Relaxed structures from a DFT study of HfCp(NMe2)3 adsorbed on Ge(100)-(2×1), with one Cl on each dimer atom

They can include metastable forms and reference structures, such as a clean host or a free molecule. Learned potentials proposed many of the starting structures, and made any amorphous part.

A slab (C11Cl8Ge56H39HfN3), relaxed in r2SCAN+rVV10 with the first 32 atoms held:
118
Lattice="11.3135 0 0 0 11.3135 0 0 0 35" pbc="T T F"
H 3.676 0.848 5.005
H 9.331 0.846 5
H 4.809 1.98 5.005
H 10.467 1.982 5
H 0.846 3.675 5
H 6.505 3.676 5.005
H 1.982 4.811 5
H 7.637 4.809 5.005
H 3.675 6.503 5
H 9.333 6.505 5.005
H 4.811 7.639 5
H 10.465 7.637 5.005
H 0.848 9.333 5.005
H 6.503 9.331 5
H 1.98 10.465 5.005
H 7.639 10.467 5
Ge 2.828 0 5.937
Ge 8.485 0 5.937
Ge 0 2.828 5.937
Ge 5.657 2.828 5.937
Ge 2.828 5.657 5.937
Ge 8.485 5.657 5.937
Ge 0 8.485 5.937
Ge 5.657 8.485 5.937
Ge 1.414 1.414 7.351
Ge 7.071 1.414 7.351
Ge 4.243 4.243 7.351
Ge 9.899 4.243 7.351
Ge 1.414 7.071 7.351
Ge 7.071 7.071 7.351
Ge 4.243 9.899 7.351
Ge 9.899 9.899 7.351
Ge 11.295 0.018 8.756
Ge 2.811 2.846 8.758
Ge 8.506 2.806 8.757
Ge 0.02 5.638 8.757
Ge 5.638 5.677 8.755
Ge 2.848 8.466 8.758
Ge 8.465 8.505 8.758
Ge 5.676 11.294 8.758
Ge 4.244 1.413 10.098
Ge 7.072 4.242 10.089
Ge 9.902 7.073 10.093
Ge 1.415 9.902 10.097
Ge 9.901 1.409 10.242
Ge 1.415 4.243 10.241
Ge 4.248 7.073 10.24
Ge 7.071 9.902 10.245
Ge 5.66 2.832 11.469
Ge 8.487 5.655 11.461
Ge 11.31 8.492 11.472
Ge 2.832 11.311 11.477
Ge 0.003 2.823 11.689
Ge 2.834 5.659 11.688
Ge 5.659 8.487 11.699
Ge 8.488 11.311 11.7
Ge 1.478 1.355 13.013
Ge 7.014 1.48 13.01
Ge 4.304 4.185 13.008
Ge 9.838 4.297 12.998
Ge 7.143 7.01 13.003
Ge 1.362 7.139 12.997
Ge 9.957 9.833 13.027
Ge 4.183 9.958 13.024
Ge 6.183 5.141 14.248
Ge 10.81 6.166 14.233
Ge 5.138 0.532 14.258
Ge 3.353 2.312 14.264
Ge 7.965 3.358 14.265
Ge 9.018 7.94 14.278
Ge 2.3 9.009 14.273
Ge 0.52 10.797 14.264
Cl 0.094 5.598 16.229
Cl 5.681 0.047 16.286
Cl 11.3 0.018 16.285
Cl 2.854 2.821 16.297
Cl 8.476 2.892 16.307
Cl 5.667 5.69 16.271
Cl 8.526 8.329 16.34
Cl 2.794 8.491 16.309
H 5.58 8.566 17.552
H 10.84 8.9 18.006
H 9.439 5.437 18.204
H 6.808 9.494 18.418
C 5.903 8.899 18.549
H 4.529 6.644 18.637
H 6.917 4.746 18.75
H 10.873 7.273 18.685
H 9.162 10.495 18.737
C 10.711 8.32 18.929
H 5.115 9.56 18.941
C 9.018 5.321 19.192
N 6.135 7.774 19.432
C 7.685 4.953 19.48
N 9.4 8.533 19.505
C 4.916 7.012 19.599
H 0.192 8.644 19.62
C 9.17 9.959 19.698
H 4.121 7.63 20.045
H 8.216 10.144 20.198
H 5.068 6.151 20.252
Hf 7.934 7.337 20.295
H 9.958 10.408 20.32
C 9.696 5.513 20.423
H 10.728 5.807 20.541
C 7.531 4.94 20.885
H 6.627 4.707 21.428
C 8.778 5.28 21.469
N 7.676 8.227 22.131
H 5.596 8.448 22.086
H 8.981 5.36 22.526
H 9.74 8.161 22.514
C 6.431 8.576 22.775
C 8.802 8.409 23.018
H 6.436 9.624 23.111
H 8.877 9.453 23.359
H 6.241 7.958 23.667
H 8.726 7.781 23.921

A slab (C11Cl8Ge56H39HfN3), relaxed in r2SCAN+rVV10 with the first 32 atoms held:
118
Lattice="11.3135 0 0 0 11.3135 0 0 0 35" pbc="T T F"
H 3.676 0.848 5.005
H 9.331 0.846 5
H 4.809 1.98 5.005
H 10.467 1.982 5
H 0.846 3.675 5
H 6.505 3.676 5.005
H 1.982 4.811 5
H 7.637 4.809 5.005
H 3.675 6.503 5
H 9.333 6.505 5.005
H 4.811 7.639 5
H 10.465 7.637 5.005
H 0.848 9.333 5.005
H 6.503 9.331 5
H 1.98 10.465 5.005
H 7.639 10.467 5
Ge 2.828 0 5.937
Ge 8.485 0 5.937
Ge 0 2.828 5.937
Ge 5.657 2.828 5.937
Ge 2.828 5.657 5.937
Ge 8.485 5.657 5.937
Ge 0 8.485 5.937
Ge 5.657 8.485 5.937
Ge 1.414 1.414 7.351
Ge 7.071 1.414 7.351
Ge 4.243 4.243 7.351
Ge 9.899 4.243 7.351
Ge 1.414 7.071 7.351
Ge 7.071 7.071 7.351
Ge 4.243 9.899 7.351
Ge 9.899 9.899 7.351
Ge 11.298 0.013 8.75
Ge 8.463 8.506 8.75
Ge 8.49 2.818 8.757
Ge 2.813 2.851 8.755
Ge 0.026 5.64 8.763
Ge 5.631 5.678 8.757
Ge 2.862 8.447 8.755
Ge 5.667 11.304 8.772
Ge 4.239 1.442 10.121
Ge 7.047 4.247 10.103
Ge 9.891 7.074 10.086
Ge 1.426 9.881 10.07
Ge 9.897 1.417 10.211
Ge 1.452 4.261 10.248
Ge 7.046 9.867 10.238
Ge 4.248 7.056 10.267
Ge 2.835 11.284 11.448
Ge 5.627 2.876 11.531
Ge 8.467 5.667 11.454
Ge 0.021 8.47 11.451
Ge 0.012 2.841 11.634
Ge 8.461 11.312 11.629
Ge 5.665 8.437 11.742
Ge 2.866 5.648 11.771
Ge 1.459 1.353 12.93
Ge 9.832 4.287 12.921
Ge 9.951 9.861 12.916
Ge 7.033 1.483 12.956
Ge 1.365 7.139 13.046
Ge 4.175 9.931 13.018
Ge 7.121 6.926 13.085
Ge 4.348 4.22 13.203
Ge 5.162 0.504 14.2
Ge 3.329 2.226 14.217
Ge 8.017 3.319 14.21
Ge 10.743 6.171 14.182
Ge 9.028 7.995 14.162
Ge 2.229 9.092 14.244
Ge 0.458 10.842 14.193
Ge 6.136 5.231 14.651
Cl 5.018 7.237 15.577
Cl 9.099 2.247 15.806
H 6.422 2.813 16.053
Cl 8.768 8.649 16.217
Cl 5.632 0.014 16.264
Cl 2.602 2.332 16.265
Cl 10.991 5.638 16.279
Cl 11.3 11.222 16.259
H 8.393 4.645 16.428
H 2.375 5.907 16.383
Cl 2.411 8.87 16.381
N 6.256 4.873 16.625
H 7.828 6.287 16.788
H 4.955 3.23 16.942
C 6.02 3.436 16.86
H 3.71 4.893 16.919
C 7.651 5.226 16.977
C 2.813 5.434 17.271
H 6.492 9.022 17.403
H 2.129 4.661 17.634
H 6.517 3.111 17.773
H 7.822 5.012 18.035
Hf 5.135 6.322 18.247
H 1.245 7.282 18.231
N 3.154 6.399 18.291
C 6.186 8.583 18.336
H 4.101 9.309 18.539
C 4.924 8.74 18.945
C 1.998 6.949 18.953
H 7.994 7.443 18.978
H 3.372 3.988 19.244
C 6.969 7.733 19.161
H 4.572 2.694 19.367
N 5.362 4.66 19.46
H 1.525 6.195 19.599
H 2.278 7.801 19.569
C 4.305 3.702 19.723
H 6.88 3.253 19.912
H 7.372 4.945 20.059
C 4.922 7.991 20.145
C 6.536 4.26 20.204
C 6.186 7.383 20.284
H 4.113 3.616 20.803
H 4.1 7.884 20.835
H 6.485 6.745 21.099
H 6.33 4.213 21.286

A slab (C11Cl8Ge56H39HfN3), relaxed in r2SCAN+rVV10 with the first 32 atoms held:
118
Lattice="11.3135 0 0 0 11.3135 0 0 0 35" pbc="T T F"
H 3.676 0.848 5.005
H 9.331 0.846 5
H 4.809 1.98 5.005
H 10.467 1.982 5
H 0.846 3.675 5
H 6.505 3.676 5.005
H 1.982 4.811 5
H 7.637 4.809 5.005
H 3.675 6.503 5
H 9.333 6.505 5.005
H 4.811 7.639 5
H 10.465 7.637 5.005
H 0.848 9.333 5.005
H 6.503 9.331 5
H 1.98 10.465 5.005
H 7.639 10.467 5
Ge 2.828 0 5.937
Ge 8.485 0 5.937
Ge 0 2.828 5.937
Ge 5.657 2.828 5.937
Ge 2.828 5.657 5.937
Ge 8.485 5.657 5.937
Ge 0 8.485 5.937
Ge 5.657 8.485 5.937
Ge 1.414 1.414 7.351
Ge 7.071 1.414 7.351
Ge 4.243 4.243 7.351
Ge 9.899 4.243 7.351
Ge 1.414 7.071 7.351
Ge 7.071 7.071 7.351
Ge 4.243 9.899 7.351
Ge 9.899 9.899 7.351
Ge 11.293 0.02 8.758
Ge 2.81 2.848 8.757
Ge 8.502 2.811 8.757
Ge 0.021 5.636 8.757
Ge 5.638 5.675 8.761
Ge 2.85 8.463 8.755
Ge 8.465 8.505 8.756
Ge 5.676 11.296 8.758
Ge 4.244 1.418 10.098
Ge 7.069 4.241 10.101
Ge 9.899 7.07 10.091
Ge 1.417 9.896 10.088
Ge 9.896 1.418 10.241
Ge 1.418 4.243 10.242
Ge 4.24 7.07 10.245
Ge 7.069 9.899 10.24
Ge 5.653 2.832 11.484
Ge 8.487 5.659 11.47
Ge 0.004 8.483 11.462
Ge 2.828 11.31 11.463
Ge 8.48 0.002 11.691
Ge 0.002 2.83 11.691
Ge 2.829 5.655 11.703
Ge 5.655 8.487 11.695
Ge 1.474 1.347 12.999
Ge 7.006 1.47 13.019
Ge 4.306 4.188 13.034
Ge 9.844 4.307 13.01
Ge 7.126 7.006 13.008
Ge 1.348 7.132 13.013
Ge 9.966 9.843 12.992
Ge 4.178 9.963 13.009
Ge 7.968 3.349 14.249
Ge 9.004 7.976 14.234
Ge 5.126 0.52 14.276
Ge 3.335 2.307 14.26
Ge 6.194 5.134 14.286
Ge 10.781 6.188 14.269
Ge 2.303 9.007 14.26
Ge 0.52 10.791 14.261
Cl 8.483 8.57 16.243
Cl 2.716 2.845 16.254
Cl 8.485 2.834 16.281
Cl 11.248 5.704 16.318
Cl 2.832 8.458 16.279
Cl 5.635 11.27 16.296
Cl 11.307 11.311 16.284
Cl 5.834 5.616 16.358
H 5.471 2.712 17.618
H 5.308 8.058 17.792
H 8.734 6.629 18.275
H 3.604 6.401 18.441
H 4.561 3.947 18.485
H 7.428 1.704 18.636
C 5.17 3.052 18.619
H 6.871 8.061 18.608
C 5.803 7.924 18.764
H 9.352 4.106 18.896
H 4.531 2.266 19.05
C 8.767 6.217 19.273
N 5.517 6.624 19.334
C 4.075 6.439 19.434
H 5.441 8.732 19.418
N 6.326 3.314 19.454
C 7.107 2.106 19.609
C 9.1 4.884 19.601
H 3.828 5.516 19.964
H 3.609 7.268 19.987
H 6.517 1.316 20.099
H 7.996 2.279 20.216
Hf 6.661 5.168 20.241
C 8.482 6.907 20.479
H 8.188 7.942 20.565
C 9.005 4.744 21.005
C 8.627 5.997 21.548
H 9.185 3.842 21.573
N 5.617 4.98 21.997
H 5.442 2.896 22.052
H 5.616 7.062 22.274
H 8.469 6.212 22.595
C 5.258 3.763 22.687
C 5.352 6.146 22.81
H 4.192 3.762 22.964
H 4.287 6.216 23.075
H 5.828 3.634 23.621
H 5.919 6.131 23.755

A slab (C11Cl8Ge56H39HfN3), relaxed in r2SCAN+rVV10 with the first 32 atoms held:
118
Lattice="11.3135 0 0 0 11.3135 0 0 0 35" pbc="T T F"
H 3.676 0.848 5.005
H 9.331 0.846 5
H 4.809 1.98 5.005
H 10.467 1.982 5
H 0.846 3.675 5
H 6.505 3.676 5.005
H 1.982 4.811 5
H 7.637 4.809 5.005
H 3.675 6.503 5
H 9.333 6.505 5.005
H 4.811 7.639 5
H 10.465 7.637 5.005
H 0.848 9.333 5.005
H 6.503 9.331 5
H 1.98 10.465 5.005
H 7.639 10.467 5
Ge 2.828 0 5.937
Ge 8.485 0 5.937
Ge 0 2.828 5.937
Ge 5.657 2.828 5.937
Ge 2.828 5.657 5.937
Ge 8.485 5.657 5.937
Ge 0 8.485 5.937
Ge 5.657 8.485 5.937
Ge 1.414 1.414 7.351
Ge 7.071 1.414 7.351
Ge 4.243 4.243 7.351
Ge 9.899 4.243 7.351
Ge 1.414 7.071 7.351
Ge 7.071 7.071 7.351
Ge 4.243 9.899 7.351
Ge 9.899 9.899 7.351
Ge 11.294 0.019 8.758
Ge 2.809 2.847 8.756
Ge 8.505 2.808 8.757
Ge 0.02 5.637 8.757
Ge 5.638 5.676 8.758
Ge 2.848 8.466 8.757
Ge 8.466 8.504 8.757
Ge 5.676 11.293 8.758
Ge 4.241 1.413 10.093
Ge 7.071 4.241 10.094
Ge 9.9 7.07 10.094
Ge 1.414 9.899 10.095
Ge 9.897 1.412 10.243
Ge 1.415 4.24 10.241
Ge 4.244 7.073 10.242
Ge 7.072 9.899 10.242
Ge 2.828 0 11.471
Ge 5.657 2.825 11.467
Ge 8.486 5.655 11.468
Ge 0 8.485 11.469
Ge -0.001 2.826 11.694
Ge 2.831 5.656 11.69
Ge 5.66 8.487 11.697
Ge 8.484 11.311 11.699
Ge 1.472 1.35 13.012
Ge 7.005 1.473 13.013
Ge 4.309 4.184 13.005
Ge 9.84 4.302 13.008
Ge 7.137 7.009 13.01
Ge 1.354 7.128 13.005
Ge 9.961 9.834 13.014
Ge 4.185 9.966 13.012
Ge 5.126 0.531 14.274
Ge 3.342 2.318 14.257
Ge 7.962 3.349 14.255
Ge 6.185 5.133 14.258
Ge 10.8 6.171 14.262
Ge 9.014 7.955 14.266
Ge 2.31 9.003 14.253
Ge 0.526 10.782 14.264
Cl 5.631 0.02 16.305
Cl 8.468 2.826 16.282
Cl 2.777 2.88 16.263
Cl 0.027 5.636 16.278
Cl 5.672 5.628 16.288
Cl 2.843 8.49 16.281
Cl 8.485 8.471 16.291
Cl 0.028 11.263 16.305
H 0.021 2.615 17.542
H 2.874 5.821 17.567
H 10.479 3.877 18.44
C 11.046 2.952 18.549
H 10.295 7.422 18.525
H 0.726 7.663 18.532
C 3.208 5.776 18.593
H 1.963 1.466 18.702
H 4.025 3.707 18.753
H 10.375 2.182 18.963
C 3.807 4.655 19.222
C 11.186 7.433 19.167
N 0.882 3.156 19.401
H 2.699 7.794 19.389
C 1.593 1.914 19.635
C 3.111 6.811 19.551
H 9.286 5.704 19.771
N 0.038 6.162 19.838
H 11.054 8.257 19.887
H 0.94 1.169 20.117
H 2.449 2.072 20.298
Hf 1.569 4.875 20.26
C 10.109 5.785 20.497
C 4.062 4.998 20.571
C 3.632 6.332 20.771
H 10.198 4.818 20.998
H 4.5 4.352 21.318
H 9.811 6.524 21.255
H 3.691 6.893 21.691
H 11.192 2.932 21.791
N 1.423 4.295 22.244
C 0.42 3.326 22.651
H 0.884 2.475 23.174
H 2.949 5.429 23.153
H 11.003 3.767 23.347
C 2.167 4.718 23.411
H 2.641 3.86 23.914
H 1.512 5.196 24.154

A slab (C11Cl8Ge56H39HfN3), relaxed in r2SCAN+rVV10 with the first 32 atoms held:
118
Lattice="11.3135 0 0 0 11.3135 0 0 0 35" pbc="T T F"
H 3.676 0.848 5.005
H 9.331 0.846 5
H 4.809 1.98 5.005
H 10.467 1.982 5
H 0.846 3.675 5
H 6.505 3.676 5.005
H 1.982 4.811 5
H 7.637 4.809 5.005
H 3.675 6.503 5
H 9.333 6.505 5.005
H 4.811 7.639 5
H 10.465 7.637 5.005
H 0.848 9.333 5.005
H 6.503 9.331 5
H 1.98 10.465 5.005
H 7.639 10.467 5
Ge 2.828 0 5.937
Ge 8.485 0 5.937
Ge 0 2.828 5.937
Ge 5.657 2.828 5.937
Ge 2.828 5.657 5.937
Ge 8.485 5.657 5.937
Ge 0 8.485 5.937
Ge 5.657 8.485 5.937
Ge 1.414 1.414 7.351
Ge 7.071 1.414 7.351
Ge 4.243 4.243 7.351
Ge 9.899 4.243 7.351
Ge 1.414 7.071 7.351
Ge 7.071 7.071 7.351
Ge 4.243 9.899 7.351
Ge 9.899 9.899 7.351
Ge 11.294 0.019 8.757
Ge 2.813 2.848 8.76
Ge 8.499 2.811 8.755
Ge 0.022 5.64 8.752
Ge 5.636 5.677 8.761
Ge 2.849 8.462 8.757
Ge 8.464 8.505 8.759
Ge 5.674 11.296 8.758
Ge 4.254 1.422 10.103
Ge 7.066 4.239 10.097
Ge 9.907 7.073 10.088
Ge 1.418 9.899 10.091
Ge 9.894 1.416 10.235
Ge 1.426 4.26 10.237
Ge 4.237 7.067 10.249
Ge 7.055 9.891 10.244
Ge 5.645 2.85 11.495
Ge 8.492 5.657 11.452
Ge 0.004 8.487 11.468
Ge 2.842 11.304 11.462
Ge 8.468 0.001 11.68
Ge 0.006 2.843 11.664
Ge 2.842 5.652 11.722
Ge 5.652 8.468 11.713
Ge 1.48 1.37 12.961
Ge 7.007 1.475 13.008
Ge 9.851 4.309 12.986
Ge 7.132 6.967 13.005
Ge 1.359 7.147 13.027
Ge 9.933 9.835 12.985
Ge 4.176 9.956 13.037
Ge 4.344 4.218 13.077
Ge 3.338 2.309 14.236
Ge 10.784 6.192 14.247
Ge 8.986 7.963 14.249
Ge 0.474 10.845 14.195
Ge 5.131 0.53 14.27
Ge 8.017 3.319 14.257
Ge 2.243 9.073 14.274
Ge 6.28 5.119 14.368
H 5.344 7.613 15.362
H 4.047 6.541 15.959
N 6.018 5.741 16.065
C 5.089 6.859 16.115
Cl 11.267 0.078 16.214
Cl 8.707 2.722 16.224
Cl 5.661 0.017 16.299
Cl 2.718 2.752 16.263
Cl 0.03 5.678 16.27
Cl 8.446 8.484 16.27
Cl 2.535 8.81 16.399
H 6.438 3.938 17.074
H 4.728 4.428 17.143
C 5.764 4.791 17.144
H 5.156 7.341 17.093
H 10.93 8.781 17.804
H 5.945 5.302 18.094
H 9.223 10.617 18.102
H 8.601 6.458 18.446
H 9.948 5.363 18.759
C 10.874 8.63 18.889
H 8.277 4.803 18.978
C 8.952 5.659 19.112
H 11.092 7.582 19.098
C 9.258 10.388 19.174
H 0.355 9.243 19.342
Cl 6.2 8.074 19.434
N 9.57 8.989 19.405
H 8.274 10.643 19.583
H 10.002 11.056 19.636
N 8.991 6.094 20.505
Hf 8.301 7.978 20.606
H 10.48 4.715 21.052
H 8.824 4.153 21.307
C 9.475 5.037 21.358
H 7.228 10.561 21.999
C 7.675 9.639 22.342
H 9.86 10.081 22.285
H 9.526 5.362 22.396
C 9.06 9.387 22.494
H 5.9 8.336 22.673
C 6.97 8.465 22.711
C 9.209 8.05 22.931
C 7.915 7.488 23.076
H 10.148 7.551 23.122
H 7.691 6.476 23.377

A slab (C11Cl8Ge56H39HfN3), relaxed in r2SCAN+rVV10 with the first 32 atoms held:
118
Lattice="11.3135 0 0 0 11.3135 0 0 0 35" pbc="T T F"
H 3.676 0.848 5.005
H 9.331 0.846 5
H 4.809 1.98 5.005
H 10.467 1.982 5
H 0.846 3.675 5
H 6.505 3.676 5.005
H 1.982 4.811 5
H 7.637 4.809 5.005
H 3.675 6.503 5
H 9.333 6.505 5.005
H 4.811 7.639 5
H 10.465 7.637 5.005
H 0.848 9.333 5.005
H 6.503 9.331 5
H 1.98 10.465 5.005
H 7.639 10.467 5
Ge 2.828 0 5.937
Ge 8.485 0 5.937
Ge 0 2.828 5.937
Ge 5.657 2.828 5.937
Ge 2.828 5.657 5.937
Ge 8.485 5.657 5.937
Ge 0 8.485 5.937
Ge 5.657 8.485 5.937
Ge 1.414 1.414 7.351
Ge 7.071 1.414 7.351
Ge 4.243 4.243 7.351
Ge 9.899 4.243 7.351
Ge 1.414 7.071 7.351
Ge 7.071 7.071 7.351
Ge 4.243 9.899 7.351
Ge 9.899 9.899 7.351
Ge 11.295 0.018 8.753
Ge 8.501 2.814 8.76
Ge 2.808 2.852 8.754
Ge 0.018 5.64 8.761
Ge 5.637 5.676 8.758
Ge 2.853 8.46 8.759
Ge 8.468 8.501 8.758
Ge 5.675 11.294 8.755
Ge 4.241 1.418 10.085
Ge 7.067 4.25 10.102
Ge 9.889 7.061 10.103
Ge 1.413 9.893 10.087
Ge 9.904 1.418 10.233
Ge 1.428 4.256 10.243
Ge 7.061 9.887 10.234
Ge 4.25 7.068 10.251
Ge 2.826 0 11.45
Ge 5.644 2.834 11.466
Ge 8.462 5.669 11.495
Ge 0.005 8.473 11.463
Ge 0.009 2.841 11.678
Ge 2.85 5.652 11.721
Ge 5.672 8.465 11.711
Ge 8.48 11.307 11.662
Ge 1.486 1.37 12.985
Ge 7.015 1.472 12.967
Ge 9.843 4.304 12.995
Ge 1.363 7.137 13.027
Ge 9.945 9.833 12.973
Ge 4.178 9.958 12.985
Ge 4.333 4.177 13.055
Ge 7.096 6.969 13.085
Ge 5.159 0.502 14.226
Ge 7.998 3.306 14.243
Ge 10.785 6.183 14.248
Ge 9.005 7.971 14.248
Ge 2.273 9.067 14.242
Ge 0.486 10.823 14.197
Ge 3.367 2.273 14.266
Ge 6.189 5.044 14.401
H 3.669 5.587 15.686
N 5.686 5.162 16.146
Cl 11.25 0.002 16.226
Cl 8.628 2.576 16.181
Cl 5.738 11.206 16.211
Cl 2.812 2.64 16.324
Cl 11.3 5.644 16.282
Cl 8.569 8.524 16.292
Cl 2.665 8.8 16.348
C 4.415 5.796 16.458
H 4.516 6.879 16.577
H 7.671 5.065 16.864
C 6.697 5.454 17.158
H 6.784 6.53 17.345
H 4.035 5.387 17.4
H 0.239 8.338 17.967
H 6.407 4.967 18.095
H 1.978 6.626 18.286
H 1.673 0.075 18.379
H 4.305 0.51 18.442
Cl 5.279 8.672 18.906
C 0.377 8.639 19.013
H 0.142 9.699 19.091
C 2.28 0.137 19.27
C 3.668 0.367 19.301
C 2.042 6.952 19.332
N 1.724 8.371 19.463
H 10.958 8.078 19.611
H 3.059 6.737 19.684
H 1.354 6.332 19.924
Hf 3.341 9.328 20.178
C 1.835 11.27 20.605
C 4.089 0.332 20.654
H 0.822 11.063 20.918
H 5.104 0.462 21.002
C 2.952 0.094 21.463
N 3.627 8.366 21.937
H 1.822 7.329 22.148
H 5.502 9.316 22.074
H 2.943 0.007 22.539
C 2.727 7.548 22.715
C 4.829 8.697 22.676
H 5.391 7.793 22.947
H 3.195 6.594 22.997
H 2.427 8.049 23.649
H 4.606 9.243 23.606

A slab (C11Cl8Ge56H39HfN3), relaxed in r2SCAN+rVV10 with the first 32 atoms held:
118
Lattice="11.3135 0 0 0 11.3135 0 0 0 35" pbc="T T F"
H 3.676 0.848 5.005
H 9.331 0.846 5
H 4.809 1.98 5.005
H 10.467 1.982 5
H 0.846 3.675 5
H 6.505 3.676 5.005
H 1.982 4.811 5
H 7.637 4.809 5.005
H 3.675 6.503 5
H 9.333 6.505 5.005
H 4.811 7.639 5
H 10.465 7.637 5.005
H 0.848 9.333 5.005
H 6.503 9.331 5
H 1.98 10.465 5.005
H 7.639 10.467 5
Ge 2.828 0 5.937
Ge 8.485 0 5.937
Ge 0 2.828 5.937
Ge 5.657 2.828 5.937
Ge 2.828 5.657 5.937
Ge 8.485 5.657 5.937
Ge 0 8.485 5.937
Ge 5.657 8.485 5.937
Ge 1.414 1.414 7.351
Ge 7.071 1.414 7.351
Ge 4.243 4.243 7.351
Ge 9.899 4.243 7.351
Ge 1.414 7.071 7.351
Ge 7.071 7.071 7.351
Ge 4.243 9.899 7.351
Ge 9.899 9.899 7.351
Ge 11.295 0.019 8.754
Ge 2.813 2.846 8.757
Ge 8.499 2.815 8.758
Ge 0.018 5.639 8.759
Ge 5.637 5.676 8.758
Ge 2.854 8.46 8.756
Ge 8.464 8.504 8.755
Ge 5.675 11.293 8.763
Ge 4.253 1.425 10.104
Ge 7.065 4.246 10.102
Ge 9.893 7.073 10.094
Ge 1.421 9.899 10.082
Ge 9.896 1.414 10.231
Ge 1.426 4.249 10.236
Ge 4.242 7.063 10.249
Ge 7.063 9.884 10.245
Ge 5.65 2.849 11.495
Ge 8.472 5.67 11.474
Ge 0.008 8.488 11.453
Ge 2.834 11.308 11.46
Ge 0.004 2.833 11.669
Ge 2.849 5.639 11.711
Ge 5.661 8.46 11.717
Ge 8.478 11.31 11.677
Ge 1.475 1.359 12.981
Ge 7.016 1.47 12.998
Ge 9.842 4.304 12.973
Ge 1.356 7.128 12.993
Ge 9.958 9.842 12.979
Ge 4.182 9.955 13.013
Ge 4.354 4.221 13.079
Ge 7.127 6.984 13.065
Ge 5.133 0.526 14.248
Ge 3.348 2.308 14.225
Ge 8.015 3.313 14.248
Ge 10.789 6.177 14.232
Ge 9.03 7.973 14.243
Ge 2.269 9.03 14.231
Ge 0.503 10.813 14.229
Ge 6.271 5.121 14.42
H 5.818 7.584 15.886
Cl 8.77 2.684 16.177
N 6.153 5.522 16.187
Cl 5.655 0.022 16.287
Cl 2.748 2.753 16.26
Cl 11.262 5.691 16.274
Cl 2.654 8.598 16.317
Cl 8.648 8.554 16.284
Cl 0.039 11.29 16.282
C 5.636 6.804 16.629
H 6.14 3.48 16.736
H 4.559 6.757 16.827
C 5.845 4.454 17.129
H 4.774 4.421 17.359
H 6.151 7.097 17.55
H 2.274 5.286 17.913
H 0.563 3.458 17.998
H 6.404 4.625 18.053
H 11.016 7.644 18.302
H 0.979 8.797 18.694
H 10.583 9.269 18.834
C 2.054 5.491 18.97
C 11.295 8.449 18.994
C 0.446 3.708 19.06
Cl 8.618 6.004 19.052
H 2.212 6.556 19.149
H 10.731 3.442 19.329
N 0.698 5.117 19.305
H 1.128 3.06 19.634
H 2.79 4.931 19.569
Hf 10.611 6.105 20.391
N 11.286 7.993 20.382
H 1.388 9.406 21.03
H 11.017 9.913 21.205
C 0.378 9.048 21.276
H 9.464 3.491 21.658
C 9.872 4.412 22.048
H 0.747 3.993 22.161
H 8.063 5.696 22.25
C 11.237 4.675 22.313
H 0.384 8.706 22.31
C 9.128 5.575 22.373
C 0.025 6.007 22.778
C 10.03 6.556 22.825
H 0.94 6.512 23.047
H 9.773 7.562 23.122
